Relaxed crystal structures

SrV3Si2 (P4/mmm), relaxed in r2SCAN:
{"group": "P4/mmm", "cell": {"a": 3.189, "c": 9.795}, "sites": [["Sr", "1a", 0, 0, 0], ["V", "1d", 0.5, 0.5, 0.5], ["V", "2g", 0, 0, 0.3625], ["Si", "2h", 0.5, 0.5, 0.2372]]}

SrV3Si2 (Cmcm), relaxed in r2SCAN:
{"group": "Cmcm", "cell": {"a": 4.271, "b": 24.879, "c": 4.212}, "sites": [["Sr", "4c", 0, 0.3619, 0.25], ["V", "4c", 0, 0.528, 0.25], ["V", "4c", 0, 0.9742, 0.25], ["V", "4c", 0, 0.7498, 0.25], ["Si", "4c", 0, 0.0836, 0.25], ["Si", "4c", 0, 0.1956, 0.25]]}

SrV4Si2 (Cmmm), relaxed in r2SCAN:
{"group": "Cmmm", "cell": {"a": 4.255, "b": 14.133, "c": 4.259}, "sites": [["Sr", "2a", 0, 0, 0], ["V", "4j", 0, 0.2015, 0.5], ["V", "4i", 0, 0.3006, 0], ["Si", "4j", 0, 0.3936, 0.5]]}

SrV3Si2 (C2/m), relaxed in r2SCAN:
{"group": "C2/m", "cell": {"a": 13.242, "b": 4.682, "c": 39.372, "beta": 97.99}, "sites": [["V", "4g", 0, 0.2502, 0], ["Si", "4i", 0.1661, 0, 0], ["V", "4i", 0.6889, 0, 0.0341], ["V", "4i", 0.3394, 0, 0.0341], ["Si", "4i", 0.5233, 0, 0.0564], ["V", "4i", 0.1256, 0, 0.0593], ["V", "4i", 0.9234, 0, 0.0593], ["Si", "8j", 0.2851, 0.25, 0.0849], ["V", "4i", 0.6466, 0, 0.1105], ["V", "4i", 0.4448, 0, 0.1105], ["Si", "4i", 0.0467, 0, 0.1128], ["V", "4i", 0.2309, 0, 0.1356], ["V", "4i", 0.8814, 0, 0.1355], ["V", "8j", 0.0702, 0.2509, 0.169], ["Si", "4i", 0.7369, 0, 0.1699], ["Si", "4i", 0.4041, 0, 0.17], ["V", "4i", 0.262, 0, 0.2047], ["V", "4i", 0.9072, 0, 0.205], ["Si", "4i", 0.092, 0, 0.2252], ["V", "4i", 0.6951, 0, 0.2284], ["V", "4i", 0.4955, 0, 0.2286], ["Si", "8j", 0.3567, 0.2492, 0.2566], ["Sr", "4i", 0.1814, 0, 0.2978], ["Sr", "4i", 0.9152, 0, 0.3333], ["Sr", "4i", 0.6571, 0, 0.3886], ["Sr", "4i", 0.3943, 0, 0.4298], ["Sr", "4i", 0.132, 0, 0.4786]]}

SrV3Si2 (P2/m), relaxed in r2SCAN:
{"group": "P2/m", "cell": {"a": 6.701, "b": 4.645, "c": 21.191, "beta": 95.68}, "sites": [["Sr", "2m", 0.1948, 0, 0.3468], ["Sr", "2m", 0.2595, 0, 0.5315], ["Sr", "2n", 0.3143, 0.5, 0.6803], ["V", "2i", 0, 0.2497, 0], ["V", "2m", 0.0775, 0, 0.883], ["V", "2m", 0.2075, 0, 0.1939], ["V", "2m", 0.3665, 0, 0.9595], ["V", "2n", 0.0799, 0.5, 0.8046], ["V", "2n", 0.1492, 0.5, 0.1165], ["V", "2n", 0.3933, 0.5, 0.0405], ["V", "4o", 0.4502, 0.2508, 0.8437], ["Si", "2m", 0.1635, 0, 0.7696], ["Si", "2m", 0.2764, 0, 0.0768], ["Si", "2n", 0.0508, 0.5, 0.4451], ["Si", "2n", 0.228, 0.5, 0.9231], ["Si", "2n", 0.3004, 0.5, 0.2288], ["Si", "2n", 0.4136, 0.5, 0.4448]]}
